Relaxed surfaces of Sr2MgO2Mn2As2 (I4/mmm)

Miller indices refer to the conventional cell with roughly a = 4.1 Å, c = 19.1 Å. A slab's termination, or an adsorbate's site, needn't be the most stable one. Unless it was free, the lattice is the bulk crystal's, which may come from another functional.

A (106) slab (18 As, 9 Mg, 18 Mn, 18 O and 18 Sr atoms, net moment 1.2 μB), relaxed in r2SCAN with the first 36 atoms held:
81
Lattice="4.099 0 0 0 31.0545 0 0 0 29.1741" pbc="T T F"
As 2.049 20.261 12.648
Mn 2.049 2.19 12.705
O 0 9.954 12.705
Mn 2.049 17.718 12.705
Sr 0 22.886 12.696
O 0 25.481 12.705
Mg 2.049 25.481 12.705
Sr 0 28.076 12.715
As 2.049 30.701 12.763
As 0 3.111 13.9
Sr 2.049 5.736 13.948
Mn 0 0.567 13.957
Mg 0 8.331 13.957
O 2.049 8.331 13.957
Sr 2.049 10.926 13.966
As 0 13.551 14.014
Mn 0 16.094 13.957
O 2.049 23.858 13.957
O 0 6.708 15.208
Mn 2.049 14.471 15.208
As 2.049 17.015 15.151
Sr 0 19.64 15.199
O 0 22.235 15.208
Mg 2.049 22.235 15.208
Sr 0 24.83 15.217
Mn 2.049 29.998 15.208
As 2.049 27.455 15.265
As 0 30.919 16.402
Sr 2.049 2.49 16.45
Mg 0 5.085 16.46
O 2.049 5.085 16.46
Sr 2.049 7.679 16.469
As 0 10.304 16.517
Mn 0 12.848 16.46
O 2.049 20.612 16.46
Mn 0 28.375 16.46
As 2.049 6.413 7.818
Mn 2.049 8.848 7.858
As 0 9.84 8.795
Mn 0 7.229 8.944
Sr 2.049 12.348 9.046
O 2.049 14.781 9.044
As 0 20.211 9.081
Mn 0 22.66 9.122
Mg 0 14.993 9.275
Mn 2.049 5.54 10.117
As 2.049 23.674 10.07
Mn 2.049 21.055 10.191
Sr 0 26.161 10.245
O 0 28.619 10.224
O 0 13.239 10.274
As 2.049 3.085 10.396
Mg 2.049 28.84 10.451
As 0 6.4 11.381
Sr 2.049 9.007 11.418
Mn 0 19.336 11.418
Mn 0 3.881 11.454
Mg 0 11.59 11.474
O 2.049 11.608 11.492
As 0 16.796 11.544
O 2.049 27.108 11.484
Sr 2.049 14.229 11.558
Mn 2.049 11.288 17.513
Sr 0 16.205 17.574
Mg 2.049 18.902 17.561
Sr 0 21.664 17.63
As 2.049 13.767 17.662
Mn 2.049 26.718 17.729
O 0 3.543 17.843
O 0 19.054 17.771
As 2.049 24.132 17.887
Mg 0 1.734 18.829
Mn 0 25.178 18.815
Sr 2.049 30.109 18.838
As 0 27.66 18.915
O 2.049 1.861 18.968
Sr 2.049 4.417 18.957
O 2.049 17.511 19.063
Sr 0 18.341 20.028
O 0 0.37 20.335
Sr 2.049 1.235 21.283

A (106) slab (18 As, 9 Mg, 18 Mn, 18 O and 18 Sr atoms), relaxed in r2SCAN with the first 27 atoms held:
81
Lattice="4.099 0 0 0 31.0545 0 0 0 25.5252" pbc="T T F"
Mn 2.049 2.19 11.511
O 0 9.954 11.511
Mn 2.049 17.718 11.511
As 2.049 20.261 11.454
Sr 0 22.886 11.502
O 0 25.481 11.511
Mg 2.049 25.481 11.511
Sr 0 28.076 11.52
As 2.049 30.701 11.568
As 0 3.111 12.705
Mn 0 0.567 12.763
Sr 2.049 5.736 12.754
Mg 0 8.331 12.763
O 2.049 8.331 12.763
Sr 2.049 10.926 12.772
As 0 13.551 12.82
Mn 0 16.094 12.763
O 2.049 23.858 12.763
O 0 6.708 14.014
Mn 2.049 14.471 14.014
As 2.049 17.015 13.957
Sr 0 19.64 14.005
O 0 22.235 14.014
Mg 2.049 22.235 14.014
Sr 0 24.83 14.023
Mn 2.049 29.998 14.014
As 2.049 27.455 14.071
As 0 9.776 7.695
Sr 2.049 12.115 7.825
O 2.049 15.159 7.761
As 0 19.994 7.772
O 2.049 30.259 7.837
Mn 0 7.45 7.944
Mn 0 22.503 7.877
Sr 2.049 17.616 7.976
Mg 0 14.912 8.084
Sr 0 0.056 8.342
As 2.049 23.523 8.814
Mn 2.049 5.35 9.027
O 0 13.206 8.96
Mn 2.049 20.969 8.955
Mg 2.049 28.769 9.023
As 2.049 2.902 9.059
Sr 0 26.148 9.059
O 0 28.583 9.186
As 0 6.333 10.127
Mn 0 3.744 10.2
Sr 2.049 9.002 10.222
Mg 0 11.519 10.23
As 0 16.798 10.241
Mn 0 19.386 10.248
O 2.049 26.993 10.199
O 2.049 11.644 10.278
Sr 2.049 14.144 10.446
Sr 2.049 2.517 15.079
O 2.049 5.017 15.247
Mg 0 5.142 15.295
Sr 2.049 7.66 15.303
Mn 0 12.918 15.325
O 2.049 20.723 15.326
Mn 0 28.33 15.277
As 0 30.918 15.284
As 0 10.328 15.398
O 0 19.133 16.339
Mn 2.049 11.312 16.498
As 2.049 13.76 16.467
Mg 2.049 18.947 16.503
Sr 0 21.568 16.466
O 0 3.456 16.566
Mn 2.049 26.747 16.57
As 2.049 24.193 16.711
Sr 0 16.605 17.184
Mg 0 1.75 17.441
Sr 2.049 30.1 17.549
Mn 0 9.212 17.581
Mn 0 25.213 17.649
Sr 2.049 4.546 17.7
O 2.049 17.457 17.688
O 2.049 1.502 17.764
As 0 6.885 17.83
As 0 27.722 17.753

A (103) slab (6 As, 3 Mg, 6 Mn, 6 O and 6 Sr atoms), relaxed in r2SCAN with the first 9 atoms held:
27
Lattice="4.099 0 0 -2.0495 11.2997 0 0 0 24.8637" pbc="T T F"
O 0 9.069 11.139
Mg 2.049 9.069 11.139
Mn 0 2.862 11.999
Sr 0 6.619 11.993
As 2.049 4.127 12.819
As 0 0.482 12.898
O 2.049 7.954 12.859
Mn 2.049 1.747 13.718
Sr 0 9.289 13.725
O 0 11.205 7.767
Mg 0 0.172 7.937
Sr 0 8.902 8.631
Mn 0 5.087 8.713
As 2.049 6.382 9.246
As 0 2.692 9.435
O 2.049 10.171 9.451
Mn 2.049 3.976 10.226
Sr 2.049 0.279 10.359
Mg 2.049 6.787 14.525
O 0 6.82 14.558
Sr 0 4.317 15.444
Mn 0 0.645 15.471
As 2.049 1.912 16.256
O 2.049 5.828 16.33
As 2.049 9.553 16.46
Sr 0 7.161 16.955
Mn 0 10.85 16.984

A (118) slab (12 As, 6 Mg, 12 Mn, 12 O and 12 Sr atoms), relaxed in r2SCAN with the first 20 atoms held:
54
Lattice="5.7968 0 0 2.8984 14.9764 0 0 0 25.806" pbc="T T F"
Sr 2.898 13.74 10.767
Mg 2.898 10.489 11.37
Sr 2.898 7.238 11.972
As 5.797 14.779 12.037
Mn 1.449 1.879 12.287
Mn 4.348 1.879 12.287
O 4.348 9.367 12.287
O 7.246 9.367 12.287
As 2.898 3.955 12.537
Sr 5.797 11.496 12.602
Mg 5.797 8.245 13.204
Sr 5.797 4.994 13.807
As 2.898 12.535 13.872
O 1.449 7.123 14.122
O 4.348 7.123 14.122
Mn 4.348 14.611 14.122
Mn 7.246 14.611 14.122
As 5.797 1.712 14.372
Sr 2.898 9.253 14.436
Mg 2.898 6.001 15.039
Mg 5.797 0.075 8.134
As 2.897 4.358 8.311
Sr 2.899 11.691 8.385
O 4.356 13.975 8.643
O 7.236 13.977 8.643
Mn 1.55 6.454 8.664
Mn 4.246 6.454 8.663
As 2.898 8.545 8.711
Sr 2.898 1.054 9.119
Mg 5.797 12.89 9.593
As 5.795 2.042 10.073
Sr 5.797 9.408 10.162
O 4.354 11.62 10.303
O 7.241 11.621 10.303
Mn 1.467 4.124 10.382
Mn 4.328 4.127 10.383
As 5.797 6.2 10.626
Sr 2.898 2.584 15.713
As 5.795 10.264 15.692
O 1.431 4.919 15.917
O 4.366 4.918 15.916
Mn 4.344 12.353 16.013
Mn 7.245 12.352 16.012
As 5.795 14.411 16.171
Sr 5.797 7.042 16.267
Mg 5.797 3.733 16.713
O 1.408 2.705 17.607
O 4.389 2.705 17.607
As 2.899 7.927 17.626
Mn 4.242 10.004 17.674
Mn 7.345 10.002 17.678
Sr 5.797 0.865 17.781
Sr 2.899 4.499 18.048
As 2.894 12.092 18.052

A (116) slab (10 As, 5 Mg, 10 Mn, 10 O and 10 Sr atoms), relaxed in r2SCAN with the first 18 atoms held:
45
Lattice="5.7968 0 0 0 12.8642 0 0 0 25.0687" pbc="T T F"
Sr 0 10.842 10.945
O 1.449 0.13 10.953
O 4.348 0.13 10.953
Sr 2.898 2.282 10.961
Mn 1.449 5.582 12.021
Mn 4.348 5.582 12.021
As 0 7.673 11.972
Mg 2.898 12.014 12.021
As 0 3.492 12.07
Sr 0 0.323 13.097
Sr 2.898 8.882 13.081
O 1.449 11.035 13.089
O 4.348 11.035 13.089
As 2.898 5.714 14.108
As 2.898 1.532 14.206
Mn 1.449 3.623 14.157
Mn 4.348 3.623 14.157
Mg 0 10.055 14.157
As 0 11.635 7.743
As 0 7.433 7.762
Mn 1.34 9.579 7.855
Mn 4.457 9.579 7.855
Mg 2.898 3.182 8.184
Sr 2.898 12.715 8.791
O 1.441 2.255 8.886
O 4.356 2.255 8.886
Sr 0 4.241 9.026
Mg 0 1.03 9.72
As 2.898 5.429 9.843
Mn 1.435 7.524 9.825
Mn 4.362 7.524 9.825
As 2.898 9.605 9.832
O 1.464 9.147 15.217
O 4.333 9.147 15.217
Sr 2.898 11.26 15.193
Sr 0 6.78 15.262
Mg 2.898 8.084 16.136
Mn 1.366 1.513 16.208
Mn 4.431 1.513 16.208
As 0 3.626 16.296
As 0 12.358 16.49
O 1.486 7.169 17.153
O 4.311 7.169 17.153
Sr 0 9.014 17.323
Sr 2.898 5.408 17.471
